Relaxed structures from a DFT study of one Al atom on free-standing graphene with a single C vacancy, at 4% biaxial tension

They can include metastable forms and reference structures, such as a clean host or a free molecule. Learned potentials proposed many of the starting structures, and made any amorphous part.

A slab (C71), relaxed in r2SCAN+rVV10:
71
Lattice="15.3176 0 0 -7.6588 13.2655 0 0 0 14" pbc="T T F"
C 7.649 0 13.999
C 10.188 0.002 13.999
C 12.735 -0.001 13.999
C 2.539 1.474 13.999
C 5.095 1.47 13.999
C 7.645 1.473 13.999
C 10.19 1.476 13.999
C 12.735 1.498 13.999
C -0.041 1.687 13.998
C 1.257 2.25 13.999
C 3.805 2.205 13.999
C 6.366 2.209 13.999
C 8.92 2.211 13.999
C 11.474 2.217 13.999
C -1.311 2.276 13.999
C -1.307 3.741 13.999
C 1.267 3.726 13.999
C 3.813 3.69 13.999
C 6.366 3.684 13.999
C 8.919 3.687 13.999
C 11.47 3.7 13.999
C 2.544 4.442 13.999
C 5.089 4.421 13.999
C 7.643 4.421 13.999
C 10.197 4.426 13.999
C -0.016 4.454 13.999
C 12.739 4.452 13.999
C -2.568 5.913 13.999
C -0.011 5.918 13.999
C 2.543 5.909 13.999
C 5.091 5.896 13.999
C 7.645 5.893 13.999
C 10.2 5.897 13.999
C -1.287 6.646 13.999
C 1.266 6.646 13.999
C 3.818 6.637 13.999
C 6.368 6.632 13.999
C 8.924 6.63 13.999
C 11.477 6.635 13.999
C -3.829 8.097 13.999
C -1.282 8.112 13.999
C 1.266 8.114 13.999
C 3.815 8.106 13.999
C 6.366 8.099 13.999
C 8.933 8.095 13.999
C -2.554 8.84 13.999
C -0.007 8.848 13.999
C 2.54 8.846 13.999
C 5.089 8.834 13.999
C 7.65 8.84 13.999
C 10.218 8.818 13.999
C -5.079 10.275 13.999
C -2.546 10.309 13.999
C -0.006 10.317 13.999
C 2.535 10.315 13.999
C 5.077 10.301 13.999
C 7.658 10.292 13.999
C -6.351 11.004 13.999
C -3.817 11.037 13.998
C 6.36 11.041 13.999
C -1.277 11.051 13.999
C 1.265 11.054 13.999
C 3.81 11.051 13.999
C -6.226 12.398 13.999
C 6.228 12.447 13.999
C -3.805 12.511 13.999
C -1.277 12.525 13.999
C 1.262 12.529 13.999
C 3.794 12.523 13.999
C -5.089 13.241 13.999
C -2.547 13.259 13.999

A slab (C71), relaxed in r2SCAN+rVV10:
71
Lattice="15.3176 0 0 -7.6588 13.2655 0 0 0 14" pbc="T T F"
C 5.124 0.001 7.001
C 7.645 0.002 7.002
C 10.166 0.001 7.001
C 2.568 1.481 6.999
C 5.107 1.476 7.001
C 7.645 1.478 7.002
C 10.182 1.476 7.001
C 12.722 1.481 6.999
C -0.014 1.641 6.998
C 1.27 2.231 6.998
C 3.821 2.214 7
C 6.372 2.216 7.002
C 8.917 2.216 7.002
C 11.468 2.214 7
C 14.02 2.231 6.999
C -1.296 3.712 7
C 1.269 3.712 6.999
C 3.821 3.696 7.001
C 6.371 3.692 7.002
C 8.919 3.692 7.002
C 11.469 3.696 7.001
C -0.014 4.435 7
C 2.546 4.436 7
C 5.093 4.429 7.001
C 7.645 4.43 7.002
C 10.197 4.429 7.002
C 12.744 4.436 7.001
C -2.567 5.903 7.001
C -0.014 5.907 7.001
C 2.54 5.903 7.001
C 5.091 5.903 7.001
C 7.645 5.904 7.002
C 10.199 5.903 7.002
C -1.288 6.637 7.001
C 1.261 6.637 7.001
C 3.813 6.635 7.001
C 6.368 6.642 7.002
C 8.922 6.642 7.002
C 11.476 6.635 7.002
C -3.834 8.103 7.002
C -1.286 8.106 7.002
C 1.258 8.106 7.001
C 3.806 8.103 7.001
C 6.363 8.112 7.001
C 8.927 8.112 7.001
C -2.557 8.84 7.002
C -0.014 8.841 7.002
C 2.529 8.84 7.001
C 5.077 8.836 7.001
C 10.213 8.836 7.001
C 7.645 8.861 7.001
C -5.086 10.3 7
C -2.549 10.31 7.001
C -0.014 10.314 7.002
C 2.521 10.31 7.001
C 5.058 10.3 7
C 7.645 10.324 7
C -6.36 11.047 6.999
C -3.815 11.046 7
C 3.787 11.046 7
C 6.332 11.046 6.999
C -1.28 11.051 7.001
C 1.252 11.051 7.001
C -6.198 12.453 6.998
C -3.786 12.521 7
C -1.275 12.527 7.001
C 1.247 12.527 7.001
C 3.759 12.521 7
C 6.171 12.453 6.999
C -5.053 13.258 6.999
C 5.025 13.258 6.999

A slab (AlC71, net moment 1 μB), relaxed in r2SCAN+rVV10:
72
Lattice="15.3176 0 0 -7.6588 13.2655 0 0 0 14" pbc="T T F"
C 7.657 0 6.698
C 5.125 1.473 6.723
C 7.657 1.474 6.705
C 10.189 1.473 6.724
C 6.385 2.213 6.712
C 8.928 2.212 6.712
C 3.837 3.704 6.724
C 6.384 3.687 6.713
C 8.93 3.687 6.712
C 11.477 3.704 6.724
C -1.307 3.773 6.732
C 1.304 3.773 6.732
C 5.108 4.426 6.712
C 7.657 4.422 6.711
C 10.206 4.426 6.711
C -2.577 4.469 6.71
C -0.002 4.479 6.719
C 2.573 4.469 6.711
C -2.562 5.92 6.696
C -0.002 5.93 6.696
C 2.559 5.92 6.696
C 5.104 5.896 6.705
C 7.657 5.892 6.712
C 10.21 5.896 6.704
C -3.831 6.633 6.698
C 3.827 6.633 6.698
C 6.379 6.628 6.711
C 8.935 6.628 6.711
C -1.28 6.651 6.691
C 1.276 6.65 6.691
C -3.814 8.088 6.696
C -1.273 8.11 6.687
C 1.269 8.11 6.687
C 3.81 8.088 6.696
C 6.369 8.089 6.723
C 8.945 8.089 6.723
C -5.078 8.801 6.71
C -2.54 8.834 6.69
C -0.002 8.844 6.686
C 2.536 8.834 6.691
C 5.074 8.801 6.71
C -5.046 10.249 6.731
C 5.043 10.249 6.731
C -2.525 10.301 6.695
C -0.002 10.311 6.687
C 2.522 10.301 6.695
C -3.783 11.027 6.717
C -1.263 11.047 6.691
C 1.259 11.047 6.691
C 3.778 11.026 6.718
C -3.741 12.51 6.731
C -1.253 12.523 6.696
C 1.25 12.523 6.696
C 3.737 12.51 6.732
C -2.503 13.261 6.71
C 2.499 13.261 6.711
C 2.582 1.492 6.819
C 12.732 1.492 6.82
C 3.835 2.216 6.752
C 11.479 2.216 6.752
C -1.298 2.334 6.828
C 1.294 2.334 6.828
C 7.657 8.835 6.751
C 7.657 10.282 6.818
C -6.288 10.976 6.826
C 6.284 10.976 6.827
C -4.991 13.221 6.826
C 4.987 13.221 6.828
C -0.002 1.767 6.947
C -6.131 12.382 6.944
C 6.127 12.382 6.945
Al 15.316 0 7.314

A slab (C71), relaxed in r2SCAN+rVV10:
71
Lattice="15.3176 0 0 -7.6588 13.2655 0 0 0 14" pbc="T T F"
C 2.57 -0.001 0.004
C 5.117 0.001 0.003
C 7.655 -0.001 0.002
C 2.57 1.497 0.004
C 5.115 1.475 0.004
C 7.661 1.471 0.003
C 10.21 1.468 0.003
C 12.767 1.472 0.004
C 0.03 1.685 0.003
C -1.269 2.248 0.004
C 3.831 2.216 0.004
C 6.385 2.21 0.003
C 8.939 2.208 0.003
C 11.499 2.204 0.003
C 1.299 2.274 0.004
C -1.279 3.725 0.003
C 1.295 3.74 0.003
C 3.835 3.699 0.004
C 6.386 3.685 0.003
C 8.939 3.682 0.003
C 11.492 3.688 0.003
C -2.556 4.441 0.003
C 5.109 4.424 0.003
C 7.661 4.42 0.003
C 10.216 4.419 0.003
C 0.003 4.453 0.003
C 2.566 4.451 0.003
C -2.555 5.907 0.002
C -0.001 5.917 0.002
C 2.556 5.912 0.003
C 5.105 5.896 0.003
C 7.66 5.891 0.003
C 10.215 5.895 0.002
C -3.831 6.635 0.002
C -1.279 6.645 0.002
C 1.274 6.645 0.002
C 3.827 6.633 0.003
C 6.381 6.628 0.003
C 8.937 6.63 0.003
C -3.827 8.104 0.002
C -1.279 8.112 0.001
C 1.269 8.11 0.002
C 3.816 8.095 0.002
C 6.373 8.094 0.003
C 8.939 8.098 0.003
C -2.553 8.845 0.002
C -0.006 8.847 0.001
C 2.541 8.838 0.002
C 5.087 8.817 0.003
C 7.655 8.839 0.003
C 10.216 8.833 0.003
C -5.089 10.3 0.003
C -2.547 10.314 0.002
C -0.007 10.316 0.001
C 2.533 10.307 0.002
C 5.067 10.273 0.003
C 7.647 10.291 0.004
C -6.373 11.04 0.004
C 1.265 11.05 0.002
C 3.804 11.035 0.003
C 6.339 11.002 0.004
C -3.823 11.05 0.003
C -1.278 11.053 0.002
C -6.241 12.446 0.004
C 6.214 12.396 0.003
C -3.807 12.522 0.003
C -1.274 12.527 0.002
C 1.265 12.523 0.002
C 3.793 12.51 0.003
C 5.077 13.24 0.004
C 2.535 13.258 0.003
